Relaxed surfaces of AgAuNa4 (I422)

Miller indices refer to the conventional cell with roughly a = 7.5 Å, c = 5.6 Å. A slab's termination, or an adsorbate's site, needn't be the most stable one. Unless it was free, the lattice is the bulk crystal's, which may come from another functional.

A (110) slab (6 Ag, 6 Au and 24 Na atoms), relaxed in r2SCAN with the first 16 atoms held:
36
Lattice="5.9295 0 0 0.5399 9.9389 0 0 0 30.4572" pbc="T T F"
Na 5.969 1.629 12.622
Na 3.196 3.341 12.622
Na 3.274 6.598 12.622
Na 0.501 8.31 12.622
Na 2.965 0 14.418
Na 0.27 4.969 14.418
Ag 0 0 15.229
Au 4.582 2.485 15.229
Ag 3.235 4.969 15.229
Au 1.887 7.454 15.229
Na 1.617 2.485 16.04
Na 4.852 7.454 16.04
Na 4.543 0.856 17.835
Na 4.621 4.114 17.835
Na 1.848 5.825 17.835
Na 1.926 9.083 17.835
Na 4.522 1.001 7.493
Na 1.95 8.944 7.493
Na 1.6 2.585 9.029
Na 4.869 7.351 9.021
Au 6.467 9.937 9.947
Ag 4.582 2.511 10.039
Ag 1.885 7.427 10.034
Au 3.237 4.972 10.141
Na 3.502 9.937 10.735
Na 0.271 4.972 10.865
Na 1.617 2.483 19.611
Na 4.853 7.453 19.702
Au 5.918 0.017 20.374
Ag 4.583 2.483 20.422
Au 3.247 4.95 20.38
Ag 1.886 7.452 20.515
Na 2.918 0.075 21.399
Na 0.313 4.893 21.402
Na 6.371 8.583 22.945
Na 3.324 6.312 22.955

A (110) slab (3 Ag, 3 Au and 12 Na atoms), relaxed in r2SCAN with the first 6 atoms held:
18
Lattice="5.6531 0 0 2.8266 5.2124 0 0 0 28.662" pbc="T T F"
Na 4.24 0.811 12.622
Na 4.24 4.402 12.622
Na 1.413 2.606 14.418
Ag 0 0 15.229
Au 2.827 0 15.229
Na 4.24 2.606 16.04
Na 1.382 0.883 7.52
Na 7.097 4.329 7.52
Na 4.24 2.606 9.089
Au 0 0 10.015
Ag 2.827 0 10.007
Na 1.413 2.606 10.83
Na 1.417 0.826 17.84
Na 7.062 4.386 17.84
Na 4.24 2.606 19.638
Au 0 0 20.365
Ag 2.827 0 20.408
Na 1.413 2.606 21.409

A (100) slab (4 Ag, 4 Au and 16 Na atoms), relaxed in r2SCAN:
24
Lattice="5.6531 0 0 0 7.3715 0 0 0 28.4161" pbc="T T F"
Na 4.384 1.638 7.27
Na 1.269 5.734 7.27
Ag 2.827 3.686 8.813
Au 0 3.686 8.908
Na 1.425 1.177 9.822
Na 4.229 6.194 9.822
Na 4.229 2.394 11.158
Na 1.424 4.977 11.158
Ag 0 0 12.365
Au 2.827 0 12.371
Na 1.411 2.415 13.617
Na 4.242 4.956 13.617
Na 4.238 1.27 14.799
Na 1.415 6.101 14.799
Au 0 3.686 16.045
Ag 2.827 3.686 16.051
Na 1.403 1.292 17.258
Na 4.251 6.08 17.258
Na 4.251 2.509 18.594
Na 1.402 4.863 18.594
Au 2.827 0 19.508
Ag 0 0 19.603
Na 1.557 2.048 21.146
Na 4.096 5.324 21.146

A (101) slab (4 Ag, 4 Au and 16 Na atoms), relaxed in r2SCAN with the first 12 atoms held:
24
Lattice="5.9295 0 0 1.3474 5.7744 0 0 0 31.2184" pbc="T T F"
Na 2.965 3.973 11.896
Au 5.929 4.705 12.245
Na 5.969 1.652 12.594
Na 3.196 0.915 14.139
Ag 4.582 3.636 14.488
Na 1.617 4.368 14.837
Na 6.199 1.835 16.382
Au 3.235 2.567 16.731
Na 4.621 5.288 17.08
Na 1.848 4.551 18.625
Ag 1.887 1.498 18.974
Na 4.852 2.23 19.323
Na 4.42 0.704 7.301
Na 2.645 3.94 7.773
Au 1.458 1.148 8.026
Na 5.83 3.146 9.595
Ag 7.239 5.763 10.026
Na 3.008 0.758 10.396
Na 4.811 5.445 20.845
Au 0.569 0.436 21.194
Na 1.973 3.079 21.63
Ag 6.37 5.086 23.24
Na 5.126 2.287 23.355
Na 3.374 5.647 23.904

A (211) slab (5 Ag, 5 Au and 20 Na atoms), relaxed in r2SCAN with the first 8 atoms held:
30
Lattice="5.9295 0 0 1.8873 9.0959 0 0 0 27.635" pbc="T T F"
Ag 3.235 4.073 11.682
Au 1.887 6.109 13.106
Na 4.621 1.878 13.327
Na 4.852 5.644 13.77
Na 3.505 8.61 13.865
Na 1.848 3.28 14.308
Ag 6.469 8.145 14.529
Au 3.235 1.086 15.953
Na 5.999 2.649 7.581
Na 6.287 6.578 7.599
Au 3.308 7.143 7.78
Na 2.975 0.532 8.085
Na 3.234 4.303 8.563
Ag 5.852 0.034 8.921
Au 4.55 2.095 10.233
Na 3.307 6.94 10.611
Na 1.597 1.617 10.902
Na 6.209 4.634 10.857
Na 6.392 8.314 11.452
Na 1.974 5.948 16.152
Na 4.863 3.551 16.713
Na 0.262 0.551 16.763
Na 5.059 7.339 17.096
Ag 1.91 3.065 17.403
Au 6.537 5.154 18.655
Na 3.276 0.891 19.049
Na 3.481 4.682 19.502
Ag 5.139 7.09 19.997
Na 2.118 7.692 19.954
Na 6.377 2.686 20.174
